Relaxed structures from a DFT study of 1,3-cyclohexadiene adsorbed on bare Cu(111)

They can include metastable forms and reference structures, such as a clean host or a free molecule. Learned potentials proposed many of the starting structures, and made any amorphous part.

A slab (C6Cu64H8), relaxed in r2SCAN+rVV10 with the first 32 atoms held:
78
Lattice="10.07 0 0 -5.035 8.7209 0 0 0 27" pbc="T T F"
Cu 0 1.454 5
Cu 2.518 1.454 5
Cu 5.035 1.454 5
Cu 7.553 1.454 5
Cu -1.259 3.634 5
Cu 1.259 3.634 5
Cu 3.776 3.634 5
Cu 6.294 3.634 5
Cu -2.518 5.814 5
Cu 0 5.814 5
Cu 2.518 5.814 5
Cu 5.035 5.814 5
Cu -3.776 7.994 5
Cu -1.259 7.994 5
Cu 1.259 7.994 5
Cu 3.776 7.994 5
Cu 1.259 0.727 7.056
Cu 3.776 0.727 7.056
Cu 6.294 0.727 7.056
Cu 8.811 0.727 7.056
Cu 0 2.907 7.056
Cu 2.518 2.907 7.056
Cu 5.035 2.907 7.056
Cu 7.553 2.907 7.056
Cu -1.259 5.087 7.056
Cu 1.259 5.087 7.056
Cu 3.776 5.087 7.056
Cu 6.294 5.087 7.056
Cu -2.518 7.267 7.056
Cu 0 7.267 7.056
Cu 2.518 7.267 7.056
Cu 5.035 7.267 7.056
Cu 2.478 0.017 9.082
Cu 5.002 0.016 9.083
Cu 7.52 0.015 9.081
Cu 10.035 0.017 9.087
Cu 1.216 2.199 9.083
Cu 3.737 2.197 9.092
Cu 6.264 2.196 9.078
Cu 8.774 2.207 9.091
Cu -0.04 4.404 9.128
Cu 2.48 4.382 9.088
Cu 4.996 4.385 9.085
Cu 7.511 4.402 9.114
Cu 1.2 6.548 9.12
Cu 3.742 6.568 9.082
Cu 6.279 6.551 9.127
Cu -1.296 6.536 9.184
Cu -0.048 1.477 11.122
Cu 2.46 1.493 11.121
Cu 4.987 1.491 11.11
Cu 7.501 1.471 11.111
Cu -1.324 3.642 11.097
Cu 1.233 3.64 11.097
Cu 6.203 3.629 11.075
Cu 3.723 3.658 11.135
Cu 2.503 5.839 11.107
Cu 4.963 5.838 11.113
Cu -3.829 8.034 11.123
Cu 1.234 8.036 11.097
Cu 3.734 8.026 11.124
Cu -1.313 8.075 11.082
Cu -2.612 5.847 11.305
Cu 0.011 5.861 11.308
H -0.858 8.381 13.065
H -2.201 3.868 13.272
C -1.865 4.904 13.255
C -0.444 5.165 13.379
C -2.787 5.942 13.437
H 0.229 4.316 13.463
C 0.037 6.452 13.527
H 6.246 5.662 13.599
H 1.095 6.587 13.724
C -0.881 7.603 13.857
H -2.999 8.029 13.941
C -2.328 7.192 14.147
H -0.467 8.127 14.726
H -2.424 6.975 15.221

A slab (C6Cu64H8), relaxed in r2SCAN+rVV10 with the first 32 atoms held:
78
Lattice="10.07 0 0 -5.035 8.7209 0 0 0 27" pbc="T T F"
Cu 0 1.454 5
Cu 2.518 1.454 5
Cu 5.035 1.454 5
Cu 7.553 1.454 5
Cu -1.259 3.634 5
Cu 1.259 3.634 5
Cu 3.776 3.634 5
Cu 6.294 3.634 5
Cu -2.518 5.814 5
Cu 0 5.814 5
Cu 2.518 5.814 5
Cu 5.035 5.814 5
Cu -3.776 7.994 5
Cu -1.259 7.994 5
Cu 1.259 7.994 5
Cu 3.776 7.994 5
Cu 1.259 0.727 7.056
Cu 3.776 0.727 7.056
Cu 6.294 0.727 7.056
Cu 8.811 0.727 7.056
Cu 0 2.907 7.056
Cu 2.518 2.907 7.056
Cu 5.035 2.907 7.056
Cu 7.553 2.907 7.056
Cu -1.259 5.087 7.056
Cu 1.259 5.087 7.056
Cu 3.776 5.087 7.056
Cu 6.294 5.087 7.056
Cu -2.518 7.267 7.056
Cu 0 7.267 7.056
Cu 2.518 7.267 7.056
Cu 5.035 7.267 7.056
Cu 2.499 0.005 9.117
Cu 4.974 0.009 9.124
Cu 7.517 0.027 9.076
Cu 10.031 0.029 9.072
Cu 1.223 2.196 9.082
Cu 3.739 2.199 9.092
Cu 6.252 2.197 9.093
Cu 8.776 2.206 9.08
Cu -0.037 4.402 9.119
Cu 2.484 4.378 9.088
Cu 5.001 4.382 9.095
Cu 7.518 4.387 9.093
Cu 1.206 6.551 9.124
Cu 3.738 6.565 9.086
Cu 6.267 6.562 9.085
Cu -1.274 6.571 9.168
Cu -0.055 1.486 11.119
Cu 2.461 1.495 11.117
Cu 4.98 1.487 11.119
Cu 7.507 1.494 11.114
Cu -1.316 3.642 11.097
Cu 1.232 3.629 11.106
Cu 3.736 3.656 11.131
Cu 6.236 3.653 11.127
Cu -2.599 5.831 11.109
Cu 2.499 5.825 11.106
Cu 4.977 5.837 11.119
Cu -3.876 8.033 11.076
Cu 1.24 8.05 11.069
Cu 3.732 8.028 11.105
Cu 0.008 5.809 11.294
Cu -1.338 8.047 11.306
H 1.728 7.985 13.059
H -2.756 6.571 13.278
C -1.709 6.875 13.27
C -0.697 5.843 13.394
C -1.37 8.219 13.448
H -1.023 4.81 13.476
C 0.635 6.167 13.546
H 2.853 0.203 13.601
H 1.346 5.369 13.728
H 5.277 0.849 13.925
C 1.075 7.575 13.858
C -0.074 8.547 14.145
H 1.747 7.534 14.723
H -0.3 8.519 15.221

A slab (C6Cu64H8), relaxed in r2SCAN+rVV10 with the first 32 atoms held:
78
Lattice="10.07 0 0 -5.035 8.7209 0 0 0 27" pbc="T T F"
Cu 0 1.454 5
Cu 2.518 1.454 5
Cu 5.035 1.454 5
Cu 7.553 1.454 5
Cu -1.259 3.634 5
Cu 1.259 3.634 5
Cu 3.776 3.634 5
Cu 6.294 3.634 5
Cu -2.518 5.814 5
Cu 0 5.814 5
Cu 2.518 5.814 5
Cu 5.035 5.814 5
Cu -3.776 7.994 5
Cu -1.259 7.994 5
Cu 1.259 7.994 5
Cu 3.776 7.994 5
Cu 1.259 0.727 7.056
Cu 3.776 0.727 7.056
Cu 6.294 0.727 7.056
Cu 8.811 0.727 7.056
Cu 0 2.907 7.056
Cu 2.518 2.907 7.056
Cu 5.035 2.907 7.056
Cu 7.553 2.907 7.056
Cu -1.259 5.087 7.056
Cu 1.259 5.087 7.056
Cu 3.776 5.087 7.056
Cu 6.294 5.087 7.056
Cu -2.518 7.267 7.056
Cu 0 7.267 7.056
Cu 2.518 7.267 7.056
Cu 5.035 7.267 7.056
Cu 2.488 0.015 9.078
Cu 4.998 0.029 9.094
Cu 7.51 0.019 9.082
Cu 10.03 0.016 9.091
Cu 1.219 2.205 9.084
Cu 3.735 2.219 9.112
Cu 6.253 2.224 9.131
Cu 8.774 2.201 9.087
Cu -0.032 4.388 9.082
Cu 2.504 4.37 9.126
Cu 7.496 4.368 9.119
Cu -1.291 6.555 9.082
Cu 1.225 6.558 9.087
Cu 3.737 6.557 9.082
Cu 6.261 6.555 9.085
Cu 4.998 4.356 9.183
Cu 2.423 1.445 11.074
Cu -0.053 1.476 11.134
Cu 4.968 1.464 11.109
Cu 7.528 1.46 11.096
Cu -1.267 3.658 11.103
Cu 1.191 3.656 11.115
Cu -0.04 5.845 11.124
Cu 2.465 5.849 11.123
Cu -2.541 5.856 11.1
Cu 4.979 5.89 11.085
Cu -3.826 8.029 11.111
Cu -1.311 8.01 11.11
Cu 1.212 8.016 11.121
Cu 3.719 8.031 11.121
Cu 3.683 3.658 11.296
Cu 6.312 3.686 11.303
H 5.343 6.192 13.076
H 4.254 1.609 13.249
C 4.537 2.662 13.233
C 5.94 2.997 13.368
C 3.558 3.651 13.42
H 6.657 2.185 13.454
C 6.35 4.31 13.515
H 2.539 3.311 13.584
H 7.4 4.502 13.71
C 5.371 5.406 13.859
H 3.234 5.709 13.979
C 3.955 4.908 14.156
H 5.761 5.944 14.73
H 3.887 4.659 15.226

A slab (C6Cu64H8), relaxed in rev-vdW-DF2 with the first 32 atoms held:
78
Lattice="10.204 0 0 -5.102 8.8369 0 0 0 27.3591" pbc="T T F"
Cu 0 1.473 5.066
Cu 2.551 1.473 5.066
Cu 5.102 1.473 5.066
Cu 7.653 1.473 5.066
Cu -1.276 3.682 5.066
Cu 1.276 3.682 5.066
Cu 3.826 3.682 5.066
Cu 6.378 3.682 5.066
Cu -2.551 5.891 5.066
Cu 0 5.891 5.066
Cu 2.551 5.891 5.066
Cu 5.102 5.891 5.066
Cu -3.826 8.1 5.066
Cu -1.276 8.1 5.066
Cu 1.276 8.1 5.066
Cu 3.826 8.1 5.066
Cu 1.276 0.737 7.15
Cu 3.826 0.737 7.15
Cu 6.378 0.737 7.15
Cu 8.928 0.737 7.15
Cu 0 2.946 7.15
Cu 2.551 2.946 7.15
Cu 5.102 2.946 7.15
Cu 7.653 2.946 7.15
Cu -1.276 5.155 7.15
Cu 1.276 5.155 7.15
Cu 3.826 5.155 7.15
Cu 6.378 5.155 7.15
Cu -2.551 7.364 7.15
Cu 0 7.364 7.15
Cu 2.552 7.364 7.15
Cu 5.102 7.364 7.15
Cu 2.521 0.016 9.201
Cu 5.067 0.019 9.204
Cu 7.615 0.02 9.207
Cu 10.168 0.021 9.213
Cu 1.239 2.233 9.206
Cu 6.344 2.238 9.217
Cu 8.895 2.232 9.212
Cu 3.788 2.252 9.239
Cu -0.033 4.444 9.206
Cu 7.612 4.436 9.217
Cu -1.307 6.646 9.206
Cu 1.241 6.646 9.208
Cu 3.789 6.649 9.203
Cu 6.346 6.647 9.203
Cu 2.538 4.429 9.251
Cu 5.052 4.423 9.27
Cu 2.482 1.477 11.23
Cu 5.065 1.481 11.232
Cu 5.06 5.956 11.232
Cu -0.047 1.5 11.282
Cu 7.62 1.492 11.266
Cu -1.309 3.71 11.276
Cu 1.212 3.705 11.257
Cu 6.366 3.706 11.304
Cu -2.583 5.922 11.258
Cu -0.042 5.92 11.275
Cu 2.502 5.936 11.261
Cu -3.868 8.132 11.268
Cu -1.319 8.123 11.268
Cu 1.232 8.126 11.278
Cu 3.777 8.141 11.271
Cu 3.775 3.723 11.492
H 5.318 6.19 13.326
H 4.055 1.914 13.523
C 4.343 2.96 13.666
H 2.315 3.629 13.743
C 3.366 3.932 13.765
H 6.439 2.425 14.045
C 5.728 3.254 14.02
H 3.038 6.056 14.054
C 5.161 5.658 14.305
C 6.114 4.508 14.357
C 3.689 5.248 14.426
H 7.157 4.707 14.615
H 5.416 6.419 15.059
H 3.431 5.116 15.497

A slab (C6Cu64H8), relaxed in vdW-DF2 with the first 32 atoms held:
78
Lattice="10.6168 0 0 -5.3084 9.1944 0 0 0 28.4661" pbc="T T F"
Cu 0 1.533 5.271
Cu 2.655 1.533 5.271
Cu 5.308 1.533 5.271
Cu 7.963 1.533 5.271
Cu -1.327 3.831 5.271
Cu 1.327 3.831 5.271
Cu 3.981 3.831 5.271
Cu 6.636 3.831 5.271
Cu -2.655 6.13 5.271
Cu 0 6.13 5.271
Cu 2.655 6.13 5.271
Cu 5.308 6.13 5.271
Cu -3.981 8.428 5.271
Cu -1.327 8.428 5.271
Cu 1.327 8.428 5.271
Cu 3.981 8.428 5.271
Cu 1.327 0.766 7.439
Cu 3.981 0.766 7.439
Cu 6.636 0.766 7.439
Cu 9.289 0.766 7.439
Cu 0 3.065 7.439
Cu 2.655 3.065 7.439
Cu 5.308 3.065 7.439
Cu 7.963 3.065 7.439
Cu -1.327 5.363 7.439
Cu 1.327 5.363 7.439
Cu 3.981 5.363 7.439
Cu 6.636 5.363 7.439
Cu -2.655 7.662 7.439
Cu 0 7.662 7.439
Cu 2.655 7.662 7.439
Cu 5.308 7.662 7.439
Cu 2.633 0.013 9.583
Cu 5.286 0.011 9.583
Cu 7.938 0.014 9.586
Cu 10.593 0.015 9.588
Cu 1.302 2.313 9.585
Cu 3.957 2.318 9.593
Cu 6.614 2.313 9.585
Cu 9.267 2.313 9.589
Cu -0.024 4.613 9.585
Cu 2.634 4.61 9.594
Cu 5.282 4.608 9.6
Cu 7.941 4.61 9.586
Cu -1.348 6.91 9.585
Cu 1.303 6.91 9.585
Cu 3.957 6.911 9.584
Cu 6.614 6.91 9.584
Cu -0.024 1.547 11.748
Cu 2.626 1.541 11.728
Cu 5.289 1.538 11.722
Cu 7.942 1.543 11.745
Cu -1.347 3.845 11.747
Cu 1.297 3.845 11.737
Cu 6.626 3.839 11.738
Cu -2.67 6.144 11.733
Cu -0.022 6.144 11.746
Cu 2.627 6.151 11.735
Cu 5.286 6.153 11.724
Cu -4.003 8.445 11.738
Cu -1.349 8.441 11.742
Cu 1.304 8.442 11.747
Cu 3.956 8.447 11.743
Cu 3.953 3.849 11.769
H 5.554 6.165 14.206
H 4.075 2.171 14.699
H 2.473 4.018 14.917
C 4.413 3.164 14.974
C 3.531 4.182 15.086
H 3.354 6.335 15.159
H 6.478 2.489 15.324
C 5.837 3.362 15.262
C 5.47 5.825 15.256
C 6.346 4.601 15.419
H 7.407 4.746 15.591
C 3.982 5.544 15.578
H 5.84 6.656 15.861
H 3.828 5.577 16.668

The free adsorbate (C6H8), relaxed in rev-vdW-DF2:
14
C6H8
C 1.43 -0.61 -0.133
C 0.334 -1.341 -0.409
C -1.031 -0.804 -0.068
C -1.075 0.723 -0.188
C 0.124 1.358 0.464
C 1.307 0.715 0.465
H 2.428 -1.009 -0.327
H 0.422 -2.351 -0.813
H -1.272 -1.101 0.974
H -1.805 -1.26 -0.703
H -1.083 1.01 -1.26
H -2.011 1.113 0.24
H 0.036 2.368 0.869
H 2.196 1.187 0.888

The free adsorbate (C6H8), relaxed in vdW-DF2:
14
C6H8
C 1.439 -0.618 -0.123
C 0.343 -1.351 -0.402
C -1.039 -0.813 -0.08
C -1.087 0.731 -0.178
C 0.134 1.369 0.46
C 1.316 0.724 0.458
H 2.43 -1.017 -0.302
H 0.431 -2.357 -0.794
H -1.303 -1.122 0.944
H -1.792 -1.254 -0.736
H -1.121 1.028 -1.238
H -2.006 1.108 0.276
H 0.049 2.376 0.852
H 2.204 1.195 0.864
